Relaxed point defects in TiC2O6 (Pa-3)

Each is one defect in a periodic cell, named by the atoms that it adds and removes. Nearby atoms may have rearranged, and its site needn't be the most stable one. Unless it was free, the lattice is the bulk crystal's, which may come from another functional.

One O vacancy (C16O47Ti8, charge +2), loosely relaxed in r2SCAN+rVV10:
71
Lattice="7.4792 7.4792 0 7.4792 0 -7.4792 0 7.4792 -7.4792" pbc="T T T"
Ti 7.488 7.594 -14.735
O 13.752 13.63 -14.396
O 11.917 12.512 -13.793
O 9.919 10.611 -13.598
C 12.732 13.466 -13.616
O 12.549 14.297 -12.654
C 9.783 9.886 -12.559
O 10.604 8.944 -12.297
O 8.782 10.085 -11.762
Ti 11.214 7.528 -11.136
O 5.117 8.682 -10.723
O 6.135 4.922 -10.569
O 12.693 8.619 -10.529
O 6.818 9.949 -10.087
O 4.299 6.055 -10.04
O 8.727 12.153 -9.993
C 6.059 8.931 -9.895
O 14.466 9.773 -9.878
O 8.701 4.33 -9.828
C 5.141 5.121 -9.812
C 13.692 8.772 -9.755
O 10.096 8.164 -9.697
C 9.248 12.447 -9.005
C 8.903 5.151 -8.864
O 6.241 8.166 -8.888
C 9.743 9.047 -8.852
O 4.947 4.371 -8.778
O 13.903 7.899 -8.812
O 10.422 10.166 -8.787
O 8.128 6.17 -8.731
O 8.757 8.876 -8.078
O 9.862 4.952 -8.048
O 9.749 12.774 -7.999
Ti 7.433 7.512 -7.528
Ti 3.737 11.139 -7.485
Ti 3.853 3.686 -7.394
O 5.078 2.306 -6.961
O 6.043 6.301 -6.915
O 5.042 9.925 -6.811
O 4.278 5.128 -6.243
O 8.702 6.906 -6.19
O 6.874 8.826 -6.214
O 6.907 1.42 -6.064
C 5.989 2.315 -6.069
C 5.08 6.143 -6.095
O 10.024 10.613 -6.134
O 1.26 6.867 -6.04
C 6.044 9.772 -6.016
C 8.892 6.079 -5.252
O 6.012 3.224 -5.177
C 9.817 9.774 -5.176
O 4.887 6.934 -5.121
O 10.609 8.776 -5.052
O 8.032 5.131 -5.043
C 1.398 6.065 -5.03
O 6.202 10.567 -5.023
O 0.633 5.051 -4.943
O 9.917 6.16 -4.494
O 8.853 9.937 -4.367
O 2.295 6.309 -4.166
Ti 7.308 3.789 -3.925
Ti 11.255 7.421 -3.86
Ti 0.029 3.679 -3.707
O 6.155 5.059 -3.095
O 2.507 0.501 -2.457
O 4.29 6.078 -2.478
C 5.116 5.129 -2.313
C 2.376 1.271 -1.451
O 4.958 4.253 -1.406
O 3.109 2.291 -1.269
O 1.457 0.974 -0.583

One O vacancy (C16O47Ti8, charge +1, atomic moments summing to 0.9 μB), loosely relaxed in r2SCAN+rVV10:
71
Lattice="7.4792 7.4792 0 7.4792 0 -7.4792 0 7.4792 -7.4792" pbc="T T T"
Ti 7.494 7.574 -14.75
O 13.745 13.593 -14.406
O 11.906 12.502 -13.778
O 9.92 10.587 -13.605
C 12.729 13.457 -13.618
O 12.559 14.308 -12.672
C 9.786 9.872 -12.555
O 10.608 8.919 -12.315
O 8.815 10.09 -11.74
Ti 11.219 7.53 -11.123
O 5.138 8.652 -10.74
O 6.148 4.947 -10.595
O 12.674 8.647 -10.516
O 4.278 6.016 -10.061
O 6.815 9.931 -10.025
O 8.709 12.209 -9.991
C 6.058 8.915 -9.885
O 14.455 9.791 -9.862
O 8.712 4.318 -9.819
C 5.151 5.107 -9.815
C 13.687 8.782 -9.754
O 10.072 8.176 -9.718
C 9.263 12.49 -9.016
C 8.892 5.145 -8.856
O 6.208 8.132 -8.876
C 9.718 9.061 -8.872
O 5.012 4.359 -8.786
O 13.922 7.886 -8.844
O 10.391 10.177 -8.805
O 8.109 6.157 -8.732
O 8.729 8.876 -8.102
O 9.845 4.953 -8.03
O 9.784 12.801 -8.019
Ti 7.428 7.51 -7.529
Ti 3.731 11.139 -7.487
Ti 3.833 3.677 -7.396
O 5.057 2.307 -6.957
O 6.044 6.304 -6.89
O 5.05 9.923 -6.811
O 4.279 5.13 -6.225
O 8.723 6.946 -6.206
O 6.878 8.83 -6.201
O 6.899 1.4 -6.122
C 5.99 2.313 -6.084
C 5.082 6.132 -6.068
O 9.953 10.619 -6.114
O 1.276 6.853 -6.033
C 6.048 9.775 -6.009
C 8.887 6.087 -5.277
O 6.059 3.215 -5.194
C 9.794 9.78 -5.16
O 8.024 5.157 -5.108
O 4.905 6.923 -5.085
C 1.416 6.052 -5.028
O 10.606 8.792 -5.04
O 6.195 10.577 -5.019
O 0.644 5.042 -4.933
O 9.922 6.166 -4.518
O 8.838 9.921 -4.326
O 2.321 6.284 -4.167
Ti 7.31 3.794 -3.905
Ti 11.256 7.411 -3.867
Ti 0.02 3.688 -3.692
O 6.132 5.077 -3.09
O 2.529 0.495 -2.459
O 4.286 6.112 -2.437
C 5.11 5.151 -2.304
C 2.396 1.269 -1.451
O 4.938 4.27 -1.398
O 3.135 2.293 -1.284
O 1.49 0.982 -0.581

One Ti vacancy (C16O48Ti7, charge -4), loosely relaxed in r2SCAN+rVV10:
71
Lattice="7.4792 7.4792 0 7.4792 0 -7.4792 0 7.4792 -7.4792" pbc="T T T"
O 13.68 13.419 -14.111
O 9.903 10.504 -13.707
O 11.721 12.436 -13.618
C 12.656 13.38 -13.471
C 9.715 9.71 -12.723
O 10.516 8.733 -12.532
O 12.317 14.254 -12.539
O 8.742 9.906 -11.919
Ti 7.479 3.742 -11.219
Ti 7.482 11.218 -11.216
O 6.102 5.043 -10.659
O 5.198 8.692 -10.678
O 12.446 8.809 -10.722
O 14.248 9.904 -10.133
O 8.801 11.729 -9.986
O 4.301 6.103 -9.914
O 9.881 8.061 -9.882
O 6.894 9.881 -9.877
O 8.701 4.279 -9.765
C 5.146 5.145 -9.813
C 6.098 8.885 -9.808
C 13.378 8.972 -9.781
C 8.964 12.669 -9.051
O 8.333 13.697 -9.014
O 5.045 4.301 -8.855
C 8.892 5.149 -8.863
C 9.81 8.863 -8.891
O 6.224 8.06 -8.824
O 8.063 6.131 -8.74
O 13.413 8.349 -8.746
O 10.676 9.769 -8.704
O 9.902 12.32 -8.187
O 9.886 5.079 -8.065
O 8.828 8.737 -8.061
Ti 7.484 7.477 -7.478
Ti 3.74 11.215 -7.476
Ti 11.219 11.218 -7.481
O 6.138 6.215 -6.894
O 5.073 9.871 -6.889
O 5.054 2.646 -6.764
O 4.28 5.194 -6.26
O 1.527 6.639 -6.21
O 6.899 8.822 -6.217
C 5.153 6.091 -6.067
O 8.74 6.893 -6.132
C 6.072 9.807 -6.096
O 9.914 10.656 -6.106
O 6.63 1.272 -5.945
C 5.996 2.298 -5.903
C 1.569 6 -5.185
O 6.271 10.686 -5.205
O 8.069 5.072 -5.078
C 8.865 6.068 -5.147
O 5.085 6.888 -5.072
C 9.815 9.815 -5.145
O 6.154 3.236 -4.964
O 10.659 8.856 -5.044
O 0.706 5.062 -4.835
O 2.513 6.154 -4.252
O 9.765 6.262 -4.277
O 8.863 9.922 -4.297
Ti 3.741 -0.001 -3.741
Ti 3.744 7.476 -3.737
O 6.221 5.049 -3.032
O 2.644 0.704 -2.424
O 4.443 6.219 -2.423
C 5.245 5.241 -2.231
C 2.299 1.585 -1.5
O 3.243 2.516 -1.341
O 5.053 4.443 -1.251
O 1.265 1.561 -0.876

One Ti vacancy (C16O48Ti7, charge -3, atomic moments summing to 0.9 μB), loosely relaxed in r2SCAN+rVV10:
71
Lattice="7.4792 7.4792 0 7.4792 0 -7.4792 0 7.4792 -7.4792" pbc="T T T"
O 13.669 13.464 -14.155
O 9.913 10.534 -13.691
O 11.741 12.469 -13.637
C 12.65 13.415 -13.48
C 9.736 9.732 -12.709
O 10.547 8.763 -12.522
O 12.363 14.276 -12.539
O 8.766 9.919 -11.9
Ti 3.741 7.48 -11.217
Ti 7.482 11.217 -11.217
O 6.106 5.035 -10.651
O 5.166 8.709 -10.659
O 12.47 8.78 -10.689
O 14.268 9.899 -10.102
O 8.777 11.744 -9.969
O 4.309 6.11 -9.927
O 9.897 8.067 -9.882
O 6.891 9.874 -9.898
O 8.714 4.294 -9.787
C 5.146 5.146 -9.811
C 6.091 8.884 -9.803
C 13.427 8.944 -9.789
C 8.944 12.656 -9.019
O 8.285 13.677 -8.957
O 5.036 4.307 -8.851
C 8.894 5.152 -8.868
C 9.806 8.87 -8.891
O 6.222 8.056 -8.826
O 13.501 8.276 -8.771
O 8.065 6.129 -8.737
O 10.665 9.787 -8.716
O 9.895 12.341 -8.169
O 9.886 5.062 -8.066
O 8.826 8.735 -8.064
Ti 3.74 3.743 -7.478
Ti 7.475 7.48 -7.474
Ti 3.742 11.212 -7.475
O 6.137 6.217 -6.893
O 5.074 9.893 -6.889
O 5.061 2.621 -6.787
O 4.292 5.174 -6.246
O 1.448 6.702 -6.186
O 6.896 8.827 -6.217
C 5.156 6.086 -6.067
O 8.739 6.899 -6.132
C 6.069 9.806 -6.091
O 9.922 10.649 -6.111
O 6.674 1.286 -6.005
C 6.013 2.307 -5.939
C 1.527 6.024 -5.174
C 8.872 6.071 -5.154
O 6.254 10.672 -5.18
O 8.072 5.081 -5.06
O 5.069 6.885 -5.073
C 9.813 9.814 -5.148
O 6.182 3.215 -4.988
O 10.65 8.849 -5.031
O 0.687 5.068 -4.865
O 2.489 6.181 -4.276
O 9.797 6.247 -4.299
O 8.857 9.929 -4.304
Ti 3.743 7.475 -3.744
Ti 7.479 11.222 -3.744
O 6.196 5.037 -3.056
O 2.595 0.682 -2.421
O 4.414 6.193 -2.434
C 5.226 5.223 -2.249
C 2.305 1.548 -1.485
O 3.22 2.489 -1.322
O 5.045 4.421 -1.267
O 1.279 1.509 -0.82

One C vacancy (C15O48Ti8, charge -4), loosely relaxed in r2SCAN+rVV10:
71
Lattice="7.4792 7.4792 0 7.4792 0 -7.4792 0 7.4792 -7.4792" pbc="T T T"
Ti 7.52 7.517 -14.919
O 13.618 13.743 -14.35
O 9.802 10.843 -13.908
O 11.853 12.609 -13.591
C 12.658 13.569 -13.518
O 12.537 14.435 -12.553
O 8.517 9.781 -11.573
Ti 7.565 11.084 -11.221
Ti 14.95 11.204 -11.206
O 6.081 4.995 -10.669
O 5.07 8.665 -10.569
O 12.606 8.845 -10.582
O 4.289 6.084 -9.964
O 8.667 4.385 -9.885
O 14.429 9.89 -9.902
C 5.121 5.124 -9.836
O 9.951 8.102 -9.845
C 13.569 8.92 -9.781
O 8.85 11.85 -9.831
C 5.98 8.91 -9.674
O 6.702 9.919 -9.747
C 8.907 5.279 -8.973
O 4.995 4.293 -8.873
O 8.049 6.242 -8.866
C 9.752 8.912 -8.914
C 8.921 12.658 -8.871
O 13.753 8.087 -8.824
O 6.09 8.049 -8.714
O 10.55 9.907 -8.703
O 8.082 13.612 -8.697
O 9.91 5.201 -8.241
O 8.751 8.783 -8.102
O 9.89 12.544 -8.008
Ti 7.467 7.469 -7.486
Ti 11.2 11.233 -7.486
Ti 11.091 3.734 -7.395
O 5.042 2.45 -6.925
O 6.241 6.09 -6.906
O 5.106 9.948 -6.855
O 6.868 1.405 -6.264
O 4.387 5.068 -6.286
O 8.777 6.855 -6.201
O 6.855 8.755 -6.174
C 6.021 2.355 -6.081
O 1.221 6.87 -6.074
O 9.932 10.653 -6.105
C 5.28 5.981 -6.045
C 6.041 9.754 -6.048
C 8.912 6.038 -5.205
O 3.377 8.524 -5.156
O 6.113 3.169 -5.123
C 1.402 6.025 -5.122
C 9.813 9.818 -5.145
O 6.253 10.558 -5.057
O 0.55 5.052 -5.023
O 8.115 5.095 -5.015
O 5.204 6.71 -5.041
O 10.65 8.86 -5.023
O 9.905 6.257 -4.406
O 2.361 6.108 -4.31
O 8.856 9.94 -4.307
Ti 3.733 7.56 -3.866
Ti 11.23 7.475 -3.758
O 6.174 4.991 -3.089
O 4.4 6.177 -2.481
O 2.451 0.553 -2.433
C 5.19 5.184 -2.294
C 2.354 1.403 -1.459
O 3.164 2.365 -1.378
O 5 4.394 -1.305
O 1.407 1.218 -0.611

One C vacancy (C15O48Ti8, charge -3, atomic moments summing to 0.9 μB), loosely relaxed in r2SCAN+rVV10:
71
Lattice="7.4792 7.4792 0 7.4792 0 -7.4792 0 7.4792 -7.4792" pbc="T T T"
Ti 7.529 7.522 -14.914
O 13.619 13.742 -14.353
O 9.797 10.799 -13.84
O 11.818 12.64 -13.646
C 12.646 13.584 -13.534
O 12.526 14.428 -12.557
O 8.628 9.779 -11.645
Ti 7.629 11.02 -11.238
Ti 14.941 11.202 -11.216
O 6.082 4.99 -10.662
O 5.076 8.679 -10.588
O 12.614 8.804 -10.602
O 4.294 6.094 -9.966
O 8.671 4.369 -9.878
O 9.957 8.096 -9.862
O 14.413 9.885 -9.913
C 5.122 5.129 -9.831
C 13.571 8.907 -9.789
O 6.738 9.912 -9.798
O 8.803 11.816 -9.809
C 5.999 8.901 -9.711
C 8.899 5.256 -8.967
O 4.988 4.305 -8.862
C 9.772 8.898 -8.914
C 8.905 12.645 -8.863
O 8.044 6.211 -8.832
O 13.751 8.081 -8.826
O 6.123 8.055 -8.748
O 10.57 9.891 -8.708
O 8.078 13.61 -8.704
O 9.926 5.184 -8.248
O 8.779 8.756 -8.097
O 9.883 12.53 -8.018
Ti 7.468 7.476 -7.471
Ti 11.202 11.227 -7.483
Ti 11.028 3.739 -7.355
O 5.055 2.47 -6.896
O 6.206 6.123 -6.895
O 5.085 9.979 -6.874
O 6.869 1.397 -6.252
O 4.367 5.076 -6.266
O 8.749 6.848 -6.171
O 6.832 8.782 -6.202
C 6.032 2.353 -6.059
O 1.234 6.865 -6.078
C 6.023 9.783 -6.066
O 9.931 10.642 -6.113
C 5.254 5.988 -6.035
C 8.895 6.031 -5.178
O 3.352 8.549 -5.205
C 9.801 9.809 -5.151
O 6.142 3.156 -5.089
C 1.416 6.029 -5.118
O 6.231 10.58 -5.071
O 0.57 5.058 -5.008
O 8.099 5.08 -4.993
O 5.188 6.704 -5.007
O 10.634 8.847 -5.024
O 9.889 6.243 -4.382
O 2.38 6.129 -4.306
O 8.838 9.936 -4.32
Ti 3.719 7.605 -3.912
Ti 11.219 7.474 -3.756
O 6.158 5.066 -3.114
O 2.47 0.583 -2.424
O 4.392 6.158 -2.405
C 5.208 5.197 -2.28
C 2.353 1.43 -1.453
O 3.149 2.407 -1.361
O 5.101 4.366 -1.33
O 1.403 1.233 -0.61

One interstitial O atom (C16O49Ti8, charge -2), loosely relaxed in r2SCAN+rVV10:
73
Lattice="7.4792 7.4792 0 7.4792 0 -7.4792 0 7.4792 -7.4792" pbc="T T T"
O 13.479 13.71 -14.354
O 11.811 12.4 -13.684
O 9.71 10.565 -13.633
C 12.54 13.409 -13.528
C 9.661 9.791 -12.635
O 12.375 14.208 -12.516
O 10.532 8.862 -12.431
O 8.712 9.912 -11.768
Ti 7.442 3.75 -11.17
Ti 11.207 7.529 -11.238
Ti 11.138 14.859 -11.217
O 5.996 4.926 -10.623
O 4.952 8.672 -10.575
O 12.563 8.775 -10.618
O 6.745 9.826 -9.991
O 8.627 4.417 -9.853
O 4.252 6.082 -9.893
O 9.961 8.097 -9.866
O 14.355 9.854 -9.875
C 5.077 5.111 -9.76
C 5.952 8.839 -9.784
C 13.519 8.896 -9.776
O 8.672 11.752 -9.827
C 8.841 5.244 -8.877
C 9.812 8.896 -8.878
O 4.97 4.326 -8.757
O 8.033 6.257 -8.814
O 6.164 8.038 -8.831
O 13.628 8.048 -8.818
C 8.794 12.552 -8.838
O 10.633 9.876 -8.732
O 7.96 13.497 -8.666
O 9.758 5.066 -8.053
O 8.87 8.735 -8.043
O 9.788 12.42 -8.034
Ti 14.858 7.421 -7.452
Ti 7.455 7.491 -7.454
Ti 3.68 10.969 -7.515
Ti 11.161 11.212 -7.426
O 7.153 10.935 -7.185
O 4.584 9.651 -7.101
O 5.036 2.44 -6.877
O 6.106 6.189 -6.882
O 6.981 8.863 -6.319
C 6.848 10.18 -6.285
O 6.815 1.321 -6.176
O 4.303 5.101 -6.2
C 5.133 6.075 -6.067
O 8.678 6.801 -6.114
O 1.187 6.908 -6.085
C 5.993 2.291 -6.039
O 9.985 10.601 -6.046
C 8.829 5.969 -5.158
O 6.116 3.114 -5.069
C 1.378 6.09 -5.117
O 4.977 6.912 -5.115
C 9.799 9.762 -5.089
O 6.408 10.583 -5.092
O 7.988 5.024 -4.988
O 10.554 8.729 -5.018
O 0.564 5.128 -4.942
O 9.822 6.088 -4.359
O 2.386 6.24 -4.343
O 8.877 9.962 -4.242
Ti 7.384 3.697 -3.694
O 6.083 5.002 -3.159
O 2.325 0.459 -2.458
O 4.318 6.164 -2.51
C 5.069 5.129 -2.359
C 2.144 1.353 -1.541
O 2.789 2.427 -1.528
O 4.852 4.262 -1.478
O 1.259 1.102 -0.633

One interstitial O atom (C16O49Ti8, charge -1, atomic moments summing to 0.9 μB), loosely relaxed in r2SCAN+rVV10:
73
Lattice="7.4792 7.4792 0 7.4792 0 -7.4792 0 7.4792 -7.4792" pbc="T T T"
O 13.502 13.667 -14.364
O 11.8 12.402 -13.688
O 9.71 10.557 -13.633
C 12.542 13.405 -13.545
C 9.646 9.788 -12.632
O 12.377 14.222 -12.549
O 10.506 8.848 -12.421
O 8.695 9.922 -11.772
Ti 11.189 7.52 -11.235
Ti 11.162 14.862 -11.229
Ti 7.532 3.768 -11.112
O 6.09 4.949 -10.593
O 4.994 8.664 -10.586
O 12.546 8.781 -10.626
O 6.75 9.864 -9.953
O 8.726 4.438 -9.872
O 4.284 6.058 -9.936
O 9.93 8.086 -9.855
O 14.358 9.854 -9.937
O 8.68 11.767 -9.851
C 5.117 5.103 -9.774
C 5.966 8.869 -9.779
C 13.51 8.898 -9.797
C 8.892 5.246 -8.86
C 9.776 8.899 -8.885
C 8.808 12.569 -8.864
O 4.986 4.303 -8.786
O 8.042 6.226 -8.817
O 6.164 8.078 -8.797
O 13.634 8.074 -8.828
O 10.595 9.87 -8.724
O 7.962 13.501 -8.674
O 8.804 8.752 -8.063
O 9.804 12.432 -8.06
O 9.774 5.076 -8.017
Ti 14.859 7.424 -7.459
Ti 7.45 7.454 -7.51
Ti 3.693 10.951 -7.496
Ti 11.163 11.214 -7.448
O 4.639 9.668 -7.061
O 7.079 10.836 -7.101
O 5.028 2.45 -6.878
O 6.095 6.225 -6.88
O 6.796 1.309 -6.184
O 4.307 5.099 -6.22
O 8.672 6.812 -6.156
O 6.97 8.813 -6.184
C 6.744 10.057 -6.154
C 5.118 6.082 -6.069
O 1.182 6.886 -6.095
O 9.965 10.607 -6.067
C 5.985 2.287 -6.042
C 8.825 5.997 -5.178
O 6.117 3.107 -5.069
C 1.378 6.072 -5.129
O 4.955 6.906 -5.109
C 9.803 9.773 -5.106
O 6.301 10.648 -5.104
O 0.575 5.088 -4.963
O 7.986 5.052 -5
O 10.576 8.764 -5.004
O 9.814 6.136 -4.381
O 2.37 6.232 -4.34
O 8.85 9.955 -4.271
Ti 7.374 3.726 -3.714
O 6.069 5.004 -3.151
O 4.303 6.166 -2.504
O 2.369 0.451 -2.44
C 5.057 5.134 -2.349
C 2.167 1.343 -1.532
O 2.804 2.426 -1.511
O 4.846 4.271 -1.459
O 1.263 1.099 -0.641

One interstitial Ti atom (C16O48Ti9, charge +4), loosely relaxed in r2SCAN+rVV10:
73
Lattice="7.4792 7.4792 0 7.4792 0 -7.4792 0 7.4792 -7.4792" pbc="T T T"
O 13.55 13.331 -14.477
O 9.823 10.253 -13.944
O 11.655 12.428 -13.782
C 12.557 13.339 -13.648
O 8.367 7.099 -13.473
O 12.495 14.226 -12.751
C 9.787 9.753 -12.72
O 10.83 9.183 -12.298
O 8.725 9.861 -12.034
Ti 14.877 11.31 -11.33
Ti 11.318 14.862 -11.332
Ti 11.332 7.651 -11.181
Ti 7.539 11.145 -11.195
O 5.215 8.533 -10.68
O 6.093 4.851 -10.539
O 12.814 8.786 -10.491
O 4.284 5.989 -10.044
O 6.928 9.779 -10.002
O 8.906 11.684 -9.904
O 10.119 8.17 -9.795
C 6.137 8.784 -9.823
O 8.535 4.275 -9.68
C 5.095 5.075 -9.731
O 2.631 7.738 -9.748
C 13.649 8.931 -9.563
O 14.533 9.891 -9.621
C 8.967 12.51 -8.956
O 8.31 6.373 -8.915
O 8.059 13.474 -8.926
C 8.782 5.243 -8.83
O 6.245 8.058 -8.78
C 9.88 8.975 -8.829
O 4.992 4.375 -8.682
O 10.676 9.949 -8.625
O 13.662 8.136 -8.533
Ti 8.413 2.973 -8.095
O 8.852 8.815 -8.078
O 9.805 12.495 -8.011
O 9.422 4.728 -7.794
Ti 3.843 11.064 -7.561
Ti 7.398 14.514 -7.618
Ti 7.552 7.564 -7.44
Ti 3.676 3.785 -7.324
O 5.144 9.919 -6.962
O 7.115 2.983 -6.876
O 6.184 6.288 -6.841
O 4.981 2.465 -6.713
O 4.412 5.124 -6.152
O 6.944 8.883 -6.169
C 6.025 2.856 -6.123
C 5.187 6.151 -6.059
O 8.724 6.817 -6.15
C 6.102 9.812 -6.083
O 9.909 10.615 -5.991
C 8.912 6.006 -5.168
O 4.939 7.033 -5.156
O 6.155 10.684 -5.151
C 1.317 6.307 -5.053
O 8.113 5.022 -4.981
C 9.749 9.817 -5.008
O 6.081 3.124 -4.908
O 0.659 5.213 -4.845
O 10.55 8.834 -4.812
O 9.911 6.177 -4.398
O 2.333 6.589 -4.384
O 8.767 9.99 -4.191
O 6.192 4.939 -3.056
O 4.388 6.162 -2.593
C 5.115 5.135 -2.435
C 2.319 1.158 -1.509
O 2.803 2.372 -1.47
O 4.714 4.271 -1.532
O 1.289 1.032 -0.669

One interstitial Ti atom (C16O48Ti9, charge +3, atomic moments summing to 0.9 μB), loosely relaxed in r2SCAN+rVV10:
73
Lattice="7.4792 7.4792 0 7.4792 0 -7.4792 0 7.4792 -7.4792" pbc="T T T"
O 13.569 13.362 -14.456
O 9.819 10.294 -13.909
O 11.677 12.459 -13.761
C 12.574 13.348 -13.626
O 8.392 7.094 -13.45
C 9.774 9.754 -12.709
O 12.527 14.239 -12.714
O 10.807 9.146 -12.307
O 8.722 9.857 -12.008
Ti 14.883 11.29 -11.317
Ti 11.321 14.863 -11.348
Ti 11.333 7.646 -11.168
Ti 7.499 11.144 -11.217
O 5.159 8.578 -10.639
O 6.109 4.865 -10.529
O 12.797 8.799 -10.482
O 4.305 6.017 -10.024
O 6.885 9.818 -9.971
O 8.891 11.668 -9.909
O 10.089 8.167 -9.8
C 6.094 8.823 -9.792
O 8.581 4.298 -9.671
C 5.113 5.094 -9.726
O 14.559 9.872 -9.665
C 13.666 8.93 -9.577
C 8.953 12.486 -8.956
O 8.23 6.383 -8.914
O 8.036 13.44 -8.905
C 8.781 5.284 -8.817
O 6.216 8.084 -8.761
C 9.869 8.974 -8.832
O 4.999 4.384 -8.682
O 13.686 8.129 -8.553
O 10.677 9.939 -8.633
Ti 8.517 2.969 -8.116
O 8.845 8.82 -8.074
O 9.804 12.477 -8.021
O 9.466 4.844 -7.792
Ti 3.789 11.103 -7.592
Ti 7.414 14.523 -7.602
Ti 7.53 7.587 -7.425
Ti 3.697 3.774 -7.331
O 7.134 2.956 -6.883
O 5.114 9.916 -6.934
O 6.169 6.286 -6.845
O 4.985 2.484 -6.731
C 6.07 2.835 -6.163
O 6.934 8.902 -6.174
O 4.401 5.127 -6.144
C 5.184 6.146 -6.05
O 8.695 6.849 -6.122
C 6.069 9.826 -6.085
O 9.906 10.623 -6.005
C 8.913 6.007 -5.175
O 4.955 7.02 -5.132
O 6.158 10.678 -5.123
O 8.114 5.021 -4.987
C 1.328 6.283 -5.04
C 9.756 9.814 -5.028
O 6.1 3.06 -4.92
O 10.549 8.82 -4.859
O 0.659 5.194 -4.847
O 9.939 6.147 -4.433
O 2.351 6.539 -4.364
O 8.789 9.988 -4.193
O 6.172 4.97 -3.12
O 4.397 6.188 -2.56
C 5.109 5.135 -2.453
O 2.542 0.221 -2.348
O 4.72 4.244 -1.596
C 2.31 1.099 -1.53
O 2.857 2.281 -1.478
O 1.329 0.971 -0.638

One interstitial C atom (C17O48Ti8, charge +4), loosely relaxed in r2SCAN+rVV10:
73
Lattice="7.4792 7.4792 0 7.4792 0 -7.4792 0 7.4792 -7.4792" pbc="T T T"
O 13.6 13.571 -14.442
O 11.775 12.561 -13.709
C 12.63 13.496 -13.585
O 12.569 14.371 -12.669
O 10.723 8.878 -12.474
C 9.8 9.452 -12.049
O 8.855 9.979 -11.635
Ti 14.921 11.213 -11.238
Ti 7.498 11.451 -10.932
O 5.164 8.729 -10.764
O 6.11 4.953 -10.589
O 12.604 8.598 -10.638
O 4.331 6.15 -10.041
O 14.324 9.851 -9.966
O 6.838 9.973 -9.991
O 8.705 4.319 -9.87
O 9.986 8.059 -9.911
C 6.074 8.911 -9.893
C 5.11 5.158 -9.832
C 13.523 8.887 -9.802
O 8.849 11.939 -9.752
C 8.875 5.174 -8.934
O 6.266 8.116 -8.932
C 9.819 8.844 -8.899
O 4.855 4.362 -8.848
O 10.604 9.864 -8.761
C 8.955 12.84 -8.839
O 8.124 13.809 -8.825
O 8.029 6.094 -8.703
O 13.646 8.15 -8.736
O 9.943 5.084 -8.202
O 8.873 8.652 -8.081
O 9.868 12.748 -7.964
Ti 11.031 11.305 -7.573
Ti 11.19 3.809 -7.523
Ti 14.821 7.376 -7.493
Ti 7.414 7.485 -7.498
C 8.698 2.162 -7.176
O 5.988 6.245 -6.964
O 5.05 2.326 -6.774
O 9.48 3.036 -6.759
O 4.857 9.969 -6.766
O 7.626 1.786 -6.631
O 6.747 8.877 -6.344
O 4.385 4.913 -6.189
O 9.931 10.569 -6.206
C 5.12 5.973 -6.09
O 8.56 6.851 -6.072
O 1.105 6.974 -6.077
C 5.945 9.825 -6.065
C 5.608 2.769 -5.846
C 9.75 9.783 -5.201
C 8.859 6.05 -5.142
C 1.352 6.104 -5.147
O 6.165 10.634 -5.106
O 0.591 5.106 -4.994
O 4.96 6.723 -5.048
O 10.589 8.825 -5.032
O 6.119 3.229 -4.914
O 8.087 5.021 -4.917
O 9.905 6.206 -4.426
O 2.373 6.292 -4.395
O 8.787 9.954 -4.393
Ti 11.273 7.452 -3.876
Ti 3.835 7.241 -3.614
O 6.239 5.207 -2.941
O 2.549 0.614 -2.484
O 4.306 6.039 -2.292
C 5.218 5.162 -2.143
C 2.548 1.533 -1.656
O 3.309 2.5 -1.531
O 5.149 4.285 -1.245
O 1.476 1.371 -0.773

O in place of one Ti atom (C16O49Ti7, charge +2), loosely relaxed in r2SCAN+rVV10:
72
Lattice="7.4792 7.4792 0 7.4792 0 -7.4792 0 7.4792 -7.4792" pbc="T T T"
Ti 11.399 11.45 -14.895
O 12.109 12.879 -13.899
O 7.835 6.544 -13.477
O 10.145 10.908 -13.528
C 13.09 13.507 -13.424
C 9.925 10.041 -12.594
O 10.734 9.065 -12.474
O 12.989 14.396 -12.547
O 8.91 10.163 -11.833
Ti 11.454 14.825 -11.452
Ti 7.522 11.328 -11.139
O 6.167 4.802 -10.608
O 12.552 8.462 -10.611
O 5 8.765 -10.604
O 4.448 6.095 -10.097
O 9.937 8.106 -9.977
O 6.87 9.84 -10.041
C 6.06 8.884 -9.851
C 5.179 5.059 -9.834
O 14.242 9.611 -9.812
O 8.646 11.875 -9.785
C 13.355 8.68 -9.658
O 8.625 4.024 -9.599
C 9.789 8.885 -8.96
O 6.233 8.035 -8.913
O 4.912 4.324 -8.838
C 8.869 5.023 -8.828
O 8.104 6.038 -8.784
O 10.619 9.832 -8.751
C 8.828 12.788 -8.846
O 8.168 13.817 -8.807
O 13.288 8.001 -8.595
O 3.197 9.649 -8.446
O 8.803 8.694 -8.169
O 9.918 4.958 -8.092
O 8.138 1.732 -8.047
O 9.77 12.475 -7.983
Ti 7.486 7.432 -7.551
O 7.453 0.91 -7.533
Ti 11.105 11.244 -7.478
O 5.091 2.537 -6.855
O 6.142 6.187 -6.906
O 5.243 10.166 -6.919
O 6.785 13.152 -6.477
O 4.327 5.074 -6.259
O 6.873 8.785 -6.301
C 5.11 6.082 -6.15
O 8.803 6.877 -6.205
C 6.126 9.78 -6.061
O 9.91 10.502 -6.097
C 5.989 2.534 -5.975
O 6.947 1.65 -5.941
O 4.852 6.99 -5.29
C 8.969 6.088 -5.22
C 1.145 5.903 -5.089
C 9.805 9.678 -5.143
O 6.073 3.343 -4.994
O 10.675 8.735 -4.994
O 6.233 10.445 -4.97
O 8.096 5.222 -4.918
O 2.128 6.608 -4.785
O 0.846 4.77 -4.691
O 10.077 6.171 -4.526
O 8.848 9.742 -4.282
Ti 3.616 7.495 -3.889
Ti 7.475 10.908 -3.563
O 6.113 5.139 -3.154
O 4.044 5.91 -2.842
C 5.014 5.134 -2.531
O 2.494 0.486 -2.404
C 2.857 1.336 -1.696
O 4.861 4.308 -1.535
